Relaxed structures from a DFT study of Ti(C2H5)CpCl2 adsorbed on Al-terminated Al3Ti(110)

They can include metastable forms and reference structures, such as a clean host or a free molecule. Learned potentials proposed many of the starting structures, and made any amorphous part.

A slab (Al88C7Cl2H10Ti25, net moment 0.3 μB), relaxed in rev-vdW-DF2 with the first 64 atoms held:
132
Lattice="13.8447 0 0 -3.1364 13.4847 0 0 0 27.5" pbc="T T F"
Al 2.4 0.843 6
Al 9.322 0.843 6
Al 0.277 2.528 6
Al 7.2 2.528 6
Al 5.077 4.214 6
Al 11.999 4.214 6
Al 2.954 5.9 6
Al 9.877 5.9 6
Al 0.832 7.585 6
Al 7.754 7.585 6
Al -1.291 9.271 6
Al 5.631 9.271 6
Al 3.509 10.956 6
Al 10.431 10.956 6
Al 1.386 12.642 6
Al 8.309 12.642 6
Al 0 0 7.355
Ti 6.922 0 7.355
Al 4.8 1.686 7.355
Ti 11.722 1.686 7.355
Ti 2.677 3.371 7.355
Al 9.599 3.371 7.355
Al 0.554 5.057 7.355
Ti 7.477 5.057 7.355
Ti -1.568 6.742 7.355
Al 5.354 6.742 7.355
Ti 3.232 8.428 7.355
Al 10.154 8.428 7.355
Al 1.109 10.114 7.355
Ti 8.031 10.114 7.355
Ti -1.014 11.799 7.355
Al 5.909 11.799 7.355
Al 2.4 0.843 8.71
Al 9.322 0.843 8.71
Al 0.277 2.528 8.71
Al 7.2 2.528 8.71
Al 5.077 4.214 8.71
Al 11.999 4.214 8.71
Al 2.954 5.9 8.71
Al 9.877 5.9 8.71
Al 0.832 7.585 8.71
Al 7.754 7.585 8.71
Al -1.291 9.271 8.71
Al 5.631 9.271 8.71
Al 3.509 10.956 8.71
Al 10.431 10.956 8.71
Al 1.386 12.642 8.71
Al 8.309 12.642 8.71
Ti 0 0 10.066
Al 6.922 0 10.066
Ti 4.8 1.686 10.066
Al 11.722 1.686 10.066
Al 2.677 3.371 10.066
Ti 9.599 3.371 10.066
Ti 0.554 5.057 10.066
Al 7.477 5.057 10.066
Al -1.568 6.742 10.066
Ti 5.354 6.742 10.066
Al 3.232 8.428 10.066
Ti 10.154 8.428 10.066
Ti 1.109 10.114 10.066
Al 8.031 10.114 10.066
Al -1.014 11.799 10.066
Ti 5.909 11.799 10.066
Al 2.404 0.846 11.416
Al 9.328 0.841 11.389
Al 0.281 2.527 11.416
Al 7.201 2.531 11.422
Al 5.084 4.218 11.427
Al 12 4.209 11.412
Al 2.953 5.904 11.392
Al 9.878 5.892 11.389
Al 0.828 7.586 11.415
Al 7.751 7.579 11.425
Al -1.293 9.27 11.417
Al 5.631 9.27 11.391
Al 3.507 10.959 11.416
Al 10.431 10.953 11.419
Al 1.389 12.648 11.416
Al 8.312 12.636 11.416
Ti 6.938 0.004 12.772
Ti 11.733 1.678 12.778
Ti 2.685 3.385 12.78
Ti 7.48 5.051 12.774
Ti 12.271 6.735 12.78
Ti 3.226 8.434 12.777
Ti 8.023 10.097 12.786
Ti -1.009 11.802 12.783
Al 5.366 6.768 12.919
Al 0.01 -0.001 12.968
Al 4.835 1.724 12.988
Al 9.59 3.342 12.971
Al 0.552 5.056 12.955
Al 10.136 8.411 13.016
Al 1.109 10.121 12.97
Al 5.914 11.792 12.951
Al 9.355 0.807 14.018
Al 2.943 5.912 14.018
Al 9.881 5.867 14.017
Al 5.622 9.29 14.026
Al 2.413 0.851 14.064
Al 0.292 2.528 14.067
Al 12.012 4.207 14.056
Al 5.106 4.275 14.087
Al 0.824 7.59 14.063
Al -1.29 9.272 14.064
Al 10.435 10.95 14.067
Al 3.506 10.972 14.062
Al 8.324 12.62 14.062
Al 1.399 12.656 14.062
Al 7.218 2.519 14.166
Al 7.719 7.535 14.16
Cl 7.342 2.457 16.5
H 3.702 3.6 16.513
Cl 7.104 7.098 16.458
H 9.635 4.105 16.588
H 9.634 5.872 16.843
H 3.932 6.287 16.792
Ti 6.559 4.759 16.912
C 4.287 4.122 17.268
C 9.566 4.897 17.353
C 4.384 5.531 17.432
H 10.476 4.806 17.975
C 8.301 4.788 18.201
C 5.065 3.516 18.289
H 5.214 2.448 18.422
C 5.215 5.786 18.552
H 8.323 3.868 18.805
H 8.219 5.645 18.889
H 5.512 6.767 18.913
C 5.639 4.541 19.081
H 6.286 4.398 19.94

A slab (Al88C7Cl2H10Ti25), relaxed in rev-vdW-DF2 with the first 64 atoms held:
132
Lattice="13.8447 0 0 -3.1364 13.4847 0 0 0 27.5" pbc="T T F"
Al 2.4 0.843 6
Al 9.322 0.843 6
Al 0.277 2.528 6
Al 7.2 2.528 6
Al 5.077 4.214 6
Al 11.999 4.214 6
Al 2.954 5.9 6
Al 9.877 5.9 6
Al 0.832 7.585 6
Al 7.754 7.585 6
Al -1.291 9.271 6
Al 5.631 9.271 6
Al 3.509 10.956 6
Al 10.431 10.956 6
Al 1.386 12.642 6
Al 8.309 12.642 6
Al 0 0 7.355
Ti 6.922 0 7.355
Al 4.8 1.686 7.355
Ti 11.722 1.686 7.355
Ti 2.677 3.371 7.355
Al 9.599 3.371 7.355
Al 0.554 5.057 7.355
Ti 7.477 5.057 7.355
Ti -1.568 6.742 7.355
Al 5.354 6.742 7.355
Ti 3.232 8.428 7.355
Al 10.154 8.428 7.355
Al 1.109 10.114 7.355
Ti 8.031 10.114 7.355
Ti -1.014 11.799 7.355
Al 5.909 11.799 7.355
Al 2.4 0.843 8.71
Al 9.322 0.843 8.71
Al 0.277 2.528 8.71
Al 7.2 2.528 8.71
Al 5.077 4.214 8.71
Al 11.999 4.214 8.71
Al 2.954 5.9 8.71
Al 9.877 5.9 8.71
Al 0.832 7.585 8.71
Al 7.754 7.585 8.71
Al -1.291 9.271 8.71
Al 5.631 9.271 8.71
Al 3.509 10.956 8.71
Al 10.431 10.956 8.71
Al 1.386 12.642 8.71
Al 8.309 12.642 8.71
Ti 0 0 10.066
Al 6.922 0 10.066
Ti 4.8 1.686 10.066
Al 11.722 1.686 10.066
Al 2.677 3.371 10.066
Ti 9.599 3.371 10.066
Ti 0.554 5.057 10.066
Al 7.477 5.057 10.066
Al -1.568 6.742 10.066
Ti 5.354 6.742 10.066
Al 3.232 8.428 10.066
Ti 10.154 8.428 10.066
Ti 1.109 10.114 10.066
Al 8.031 10.114 10.066
Al -1.014 11.799 10.066
Ti 5.909 11.799 10.066
Al 2.4 0.845 11.418
Al 9.32 0.842 11.413
Al 0.28 2.533 11.411
Al 7.199 2.525 11.413
Al 5.078 4.211 11.4
Al 12 4.215 11.4
Al 2.954 5.896 11.426
Al 9.878 5.902 11.414
Al 0.83 7.584 11.417
Al 7.755 7.585 11.417
Al -1.292 9.278 11.425
Al 5.63 9.269 11.415
Al 3.508 10.956 11.402
Al 10.427 10.96 11.405
Al 1.383 12.641 11.411
Al 8.306 12.643 11.413
Ti 11.719 1.686 12.775
Ti 2.687 3.375 12.785
Ti 7.476 5.055 12.779
Ti 12.274 6.741 12.773
Ti 3.231 8.439 12.753
Ti 8.028 10.111 12.784
Ti -1.025 11.805 12.768
Ti 3.782 13.481 12.78
Al 1.084 10.095 12.933
Al 13.841 0.008 12.959
Al 4.797 1.675 12.965
Al 9.592 3.364 12.956
Al 0.574 5.067 12.962
Al 5.336 6.735 12.974
Al 10.172 8.44 13.009
Al 5.91 11.8 12.963
Al 5.085 4.191 14.035
Al 11.988 4.203 14.028
Al 3.506 10.961 14.038
Al 10.425 10.977 14.044
Al 2.397 0.843 14.065
Al 9.32 0.841 14.062
Al 0.278 2.529 14.051
Al 7.202 2.52 14.062
Al 9.868 5.893 14.059
Al 0.819 7.564 14.055
Al 7.75 7.584 14.065
Al 5.622 9.268 14.065
Al 1.372 12.631 14.057
Al 8.305 12.646 14.061
Al 2.971 5.909 14.198
Al -1.267 9.312 14.198
H 2.07 8.893 16.151
H 0.076 4.638 16.309
H 11.921 6.438 16.418
Cl 3.027 6.267 16.549
Cl -0.686 9.427 16.523
Ti 0.851 7.471 17.014
H 3.536 9.241 17.028
H 2.149 10.412 17.012
C -0.123 5.328 17.129
C 2.449 9.362 17.14
C -1.173 6.271 17.189
C 0.673 5.484 18.296
C -1.024 7.014 18.392
C 1.887 8.71 18.363
H 1.573 4.923 18.529
H -1.653 7.841 18.708
H 2.608 8.172 18.987
H 1.219 9.334 18.967
C 0.118 6.53 19.075
H 0.497 6.891 20.027

A slab (Al88C7Cl2H10Ti25, net moment 0.1 μB), relaxed in rev-vdW-DF2 with the first 64 atoms held:
132
Lattice="13.8447 0 0 -3.1364 13.4847 0 0 0 27.5" pbc="T T F"
Al 2.4 0.843 6
Al 9.322 0.843 6
Al 0.277 2.528 6
Al 7.2 2.528 6
Al 5.077 4.214 6
Al 11.999 4.214 6
Al 2.954 5.9 6
Al 9.877 5.9 6
Al 0.832 7.585 6
Al 7.754 7.585 6
Al -1.291 9.271 6
Al 5.631 9.271 6
Al 3.509 10.956 6
Al 10.431 10.956 6
Al 1.386 12.642 6
Al 8.309 12.642 6
Al 0 0 7.355
Ti 6.922 0 7.355
Al 4.8 1.686 7.355
Ti 11.722 1.686 7.355
Ti 2.677 3.371 7.355
Al 9.599 3.371 7.355
Al 0.554 5.057 7.355
Ti 7.477 5.057 7.355
Ti -1.568 6.742 7.355
Al 5.354 6.742 7.355
Ti 3.232 8.428 7.355
Al 10.154 8.428 7.355
Al 1.109 10.114 7.355
Ti 8.031 10.114 7.355
Ti -1.014 11.799 7.355
Al 5.909 11.799 7.355
Al 2.4 0.843 8.71
Al 9.322 0.843 8.71
Al 0.277 2.528 8.71
Al 7.2 2.528 8.71
Al 5.077 4.214 8.71
Al 11.999 4.214 8.71
Al 2.954 5.9 8.71
Al 9.877 5.9 8.71
Al 0.832 7.585 8.71
Al 7.754 7.585 8.71
Al -1.291 9.271 8.71
Al 5.631 9.271 8.71
Al 3.509 10.956 8.71
Al 10.431 10.956 8.71
Al 1.386 12.642 8.71
Al 8.309 12.642 8.71
Ti 0 0 10.066
Al 6.922 0 10.066
Ti 4.8 1.686 10.066
Al 11.722 1.686 10.066
Al 2.677 3.371 10.066
Ti 9.599 3.371 10.066
Ti 0.554 5.057 10.066
Al 7.477 5.057 10.066
Al -1.568 6.742 10.066
Ti 5.354 6.742 10.066
Al 3.232 8.428 10.066
Ti 10.154 8.428 10.066
Ti 1.109 10.114 10.066
Al 8.031 10.114 10.066
Al -1.014 11.799 10.066
Ti 5.909 11.799 10.066
Al 2.4 0.845 11.417
Al 9.325 0.843 11.415
Al 0.279 2.53 11.417
Al 7.203 2.525 11.39
Al 5.076 4.208 11.41
Al 12.002 4.215 11.416
Al 2.95 5.898 11.412
Al 9.876 5.9 11.416
Al 0.828 7.588 11.392
Al 7.752 7.583 11.416
Al -1.292 9.274 11.415
Al 5.63 9.269 11.407
Al 3.509 10.956 11.416
Al 10.43 10.957 11.415
Al 1.386 12.644 11.416
Al 8.309 12.642 11.415
Ti 11.728 1.687 12.783
Ti 2.682 3.378 12.776
Ti 7.476 5.047 12.776
Ti 12.273 6.746 12.779
Ti 3.223 8.426 12.774
Ti 8.028 10.11 12.782
Ti -1.014 11.805 12.783
Ti 3.79 13.483 12.779
Al 0.003 0.004 12.968
Al 4.807 1.692 12.966
Al 9.612 3.375 12.957
Al 0.559 5.066 12.97
Al 5.335 6.717 13.005
Al 10.15 8.428 12.965
Al 1.11 10.126 12.958
Al 5.91 11.799 12.964
Al 7.228 2.518 14.018
Al 0.816 7.61 14.02
Al 5.626 9.27 14.044
Al 9.334 0.837 14.061
Al 2.405 0.854 14.065
Al 0.286 2.537 14.065
Al 5.076 4.191 14.111
Al 12.001 4.216 14.065
Al 2.933 5.897 14.114
Al 9.872 5.898 14.065
Al 7.751 7.578 14.063
Al -1.299 9.281 14.06
Al 3.507 10.952 14.064
Al 10.427 10.958 14.062
Al 1.387 12.645 14.066
Al 8.312 12.639 14.062
H 5.53 6.959 16.244
Cl 5.28 3.806 16.682
Cl 2.569 6.06 16.711
H 6.136 9.275 17.129
C 5.744 7.13 17.329
H 6.792 6.819 17.496
H 4.452 8.877 17.517
C 5.496 8.582 17.706
Ti 4.478 5.582 17.908
H 5.709 8.767 18.771
H 3.767 3.223 19.648
C 4.047 4.263 19.798
H 2.078 5.322 19.753
H 6.283 4.165 19.871
C 5.374 4.761 19.91
C 3.16 5.367 19.851
C 5.303 6.174 20.03
C 3.935 6.548 19.992
H 3.549 7.565 20.016
H 6.148 6.85 20.127

A slab (Al88C7Cl2H10Ti25, net moment 0.1 μB), relaxed in rev-vdW-DF2 with the first 64 atoms held:
132
Lattice="13.8447 0 0 -3.1364 13.4847 0 0 0 27.5" pbc="T T F"
Al 2.4 0.843 6
Al 9.322 0.843 6
Al 0.277 2.528 6
Al 7.2 2.528 6
Al 5.077 4.214 6
Al 11.999 4.214 6
Al 2.954 5.9 6
Al 9.877 5.9 6
Al 0.832 7.585 6
Al 7.754 7.585 6
Al -1.291 9.271 6
Al 5.631 9.271 6
Al 3.509 10.956 6
Al 10.431 10.956 6
Al 1.386 12.642 6
Al 8.309 12.642 6
Al 0 0 7.355
Ti 6.922 0 7.355
Al 4.8 1.686 7.355
Ti 11.722 1.686 7.355
Ti 2.677 3.371 7.355
Al 9.599 3.371 7.355
Al 0.554 5.057 7.355
Ti 7.477 5.057 7.355
Ti -1.568 6.742 7.355
Al 5.354 6.742 7.355
Ti 3.232 8.428 7.355
Al 10.154 8.428 7.355
Al 1.109 10.114 7.355
Ti 8.031 10.114 7.355
Ti -1.014 11.799 7.355
Al 5.909 11.799 7.355
Al 2.4 0.843 8.71
Al 9.322 0.843 8.71
Al 0.277 2.528 8.71
Al 7.2 2.528 8.71
Al 5.077 4.214 8.71
Al 11.999 4.214 8.71
Al 2.954 5.9 8.71
Al 9.877 5.9 8.71
Al 0.832 7.585 8.71
Al 7.754 7.585 8.71
Al -1.291 9.271 8.71
Al 5.631 9.271 8.71
Al 3.509 10.956 8.71
Al 10.431 10.956 8.71
Al 1.386 12.642 8.71
Al 8.309 12.642 8.71
Ti 0 0 10.066
Al 6.922 0 10.066
Ti 4.8 1.686 10.066
Al 11.722 1.686 10.066
Al 2.677 3.371 10.066
Ti 9.599 3.371 10.066
Ti 0.554 5.057 10.066
Al 7.477 5.057 10.066
Al -1.568 6.742 10.066
Ti 5.354 6.742 10.066
Al 3.232 8.428 10.066
Ti 10.154 8.428 10.066
Ti 1.109 10.114 10.066
Al 8.031 10.114 10.066
Al -1.014 11.799 10.066
Ti 5.909 11.799 10.066
Al 2.394 0.841 11.409
Al 9.321 0.843 11.416
Al 0.273 2.531 11.39
Al 7.198 2.527 11.409
Al 5.075 4.211 11.416
Al 11.999 4.217 11.415
Al 2.955 5.899 11.416
Al 9.876 5.9 11.415
Al 0.832 7.588 11.416
Al 7.755 7.585 11.415
Al -1.29 9.273 11.417
Al 5.634 9.27 11.415
Al 3.512 10.953 11.392
Al 10.433 10.957 11.417
Al 1.386 12.637 11.412
Al 8.31 12.643 11.416
Ti 11.719 1.69 12.779
Ti 2.667 3.368 12.777
Ti 7.474 5.053 12.782
Ti -1.568 6.748 12.783
Ti 3.236 8.426 12.779
Ti 8.036 10.115 12.783
Ti -1.009 11.805 12.775
Ti 3.786 13.476 12.775
Al 0.004 0.008 12.965
Al 4.779 1.661 13.008
Al 9.598 3.373 12.964
Al 0.555 5.07 12.957
Al 5.355 6.739 12.965
Al 10.157 8.432 12.969
Al 1.116 10.12 12.97
Al 5.92 11.803 12.958
Al 7.199 2.523 14.046
Al 0.26 2.554 14.017
Al 3.536 10.947 14.021
Al 2.376 0.836 14.109
Al 9.318 0.841 14.064
Al 5.07 4.209 14.064
Al 11.99 4.225 14.061
Al 2.954 5.894 14.065
Al 9.873 5.902 14.062
Al 0.833 7.588 14.065
Al 7.756 7.582 14.062
Al -1.285 9.282 14.065
Al 5.642 9.265 14.06
Al 10.44 10.964 14.065
Al 1.387 12.62 14.114
Al 8.311 12.644 14.066
H 4.926 1.903 16.258
Cl 1.924 0.924 16.674
Cl 1.607 12.289 16.71
H 7.053 2.992 17.152
C 5.048 2.135 17.345
H 7.037 1.256 17.516
H 4.514 3.086 17.527
C 6.52 2.207 17.72
Ti 3.828 0.544 17.91
H 6.657 2.442 18.788
H -1.476 12.824 19.629
H 0.931 11.616 19.74
C 0.746 12.682 19.844
C -0.52 13.317 19.788
C 2.822 1.233 19.91
H 2.048 1.996 19.871
H 5.948 0.04 20.027
C 4.872 0.203 19.997
C 4.218 1.462 20.039
H 4.699 2.429 20.146

A slab (Al88C7Cl2H10Ti25), relaxed in rev-vdW-DF2 with the first 64 atoms held:
132
Lattice="13.8447 0 0 -3.1364 13.4847 0 0 0 27.5" pbc="T T F"
Al 2.4 0.843 6
Al 9.322 0.843 6
Al 0.277 2.528 6
Al 7.2 2.528 6
Al 5.077 4.214 6
Al 11.999 4.214 6
Al 2.954 5.9 6
Al 9.877 5.9 6
Al 0.832 7.585 6
Al 7.754 7.585 6
Al -1.291 9.271 6
Al 5.631 9.271 6
Al 3.509 10.956 6
Al 10.431 10.956 6
Al 1.386 12.642 6
Al 8.309 12.642 6
Al 0 0 7.355
Ti 6.922 0 7.355
Al 4.8 1.686 7.355
Ti 11.722 1.686 7.355
Ti 2.677 3.371 7.355
Al 9.599 3.371 7.355
Al 0.554 5.057 7.355
Ti 7.477 5.057 7.355
Ti -1.568 6.742 7.355
Al 5.354 6.742 7.355
Ti 3.232 8.428 7.355
Al 10.154 8.428 7.355
Al 1.109 10.114 7.355
Ti 8.031 10.114 7.355
Ti -1.014 11.799 7.355
Al 5.909 11.799 7.355
Al 2.4 0.843 8.71
Al 9.322 0.843 8.71
Al 0.277 2.528 8.71
Al 7.2 2.528 8.71
Al 5.077 4.214 8.71
Al 11.999 4.214 8.71
Al 2.954 5.9 8.71
Al 9.877 5.9 8.71
Al 0.832 7.585 8.71
Al 7.754 7.585 8.71
Al -1.291 9.271 8.71
Al 5.631 9.271 8.71
Al 3.509 10.956 8.71
Al 10.431 10.956 8.71
Al 1.386 12.642 8.71
Al 8.309 12.642 8.71
Ti 0 0 10.066
Al 6.922 0 10.066
Ti 4.8 1.686 10.066
Al 11.722 1.686 10.066
Al 2.677 3.371 10.066
Ti 9.599 3.371 10.066
Ti 0.554 5.057 10.066
Al 7.477 5.057 10.066
Al -1.568 6.742 10.066
Ti 5.354 6.742 10.066
Al 3.232 8.428 10.066
Ti 10.154 8.428 10.066
Ti 1.109 10.114 10.066
Al 8.031 10.114 10.066
Al -1.014 11.799 10.066
Ti 5.909 11.799 10.066
Al 2.404 0.843 11.442
Al 9.328 0.84 11.413
Al 0.271 2.54 11.379
Al 7.205 2.522 11.384
Al 5.081 4.207 11.399
Al 11.992 4.226 11.376
Al 2.951 5.898 11.41
Al 9.868 5.903 11.415
Al 0.823 7.587 11.402
Al 7.745 7.583 11.418
Al -1.298 9.276 11.405
Al 5.63 9.268 11.41
Al 3.51 10.948 11.409
Al 10.433 10.961 11.417
Al 1.391 12.636 11.369
Al 8.316 12.646 11.416
Ti 11.734 1.711 12.77
Ti 2.672 3.372 12.821
Ti 7.461 5.033 12.778
Ti 12.259 6.757 12.769
Ti 3.213 8.395 12.771
Ti 8.031 10.116 12.778
Ti -0.991 11.817 12.785
Ti 3.796 13.475 12.772
Al 4.817 1.673 12.928
Al 9.592 3.371 12.942
Al 0.535 5.085 12.91
Al 0.033 0.029 13.013
Al 5.329 6.711 13.006
Al 10.138 8.436 12.966
Al 1.103 10.085 12.968
Al 5.92 11.795 12.968
Al 7.248 2.497 14.013
Al 11.938 4.258 13.999
Al -1.32 9.286 14.042
Al 5.628 9.257 14.05
Al 3.531 10.928 14.046
Al 1.426 12.597 13.979
Al 9.354 0.835 14.061
Al 0.206 2.551 14.063
Al 5.122 4.185 14.111
Al 9.841 5.916 14.061
Al 0.805 7.606 14.136
Al 7.742 7.584 14.066
Al 10.437 10.973 14.066
Al 8.316 12.647 14.063
Al 2.454 0.85 14.231
Al 2.925 5.9 14.172
Ti 2.631 3.32 15.485
C 2.697 1.067 16.363
Cl 0.378 3.245 16.368
C 2.396 5.885 16.372
H 0.144 6.13 16.411
C 1.124 6.605 16.396
H 4.869 0.736 16.537
Cl 4.821 3.624 16.45
H 1.773 0.492 16.572
C 3.418 6.888 16.637
C 1.401 7.962 16.624
H 0.754 12.731 16.568
H 4.483 6.676 16.721
H 0.656 8.75 16.74
C 2.813 8.127 16.756
C 3.92 0.302 16.886
H 2.452 4.939 16.944
H 3.324 9.076 16.904
H 2.558 1.942 17.046
H 3.945 0.298 17.989
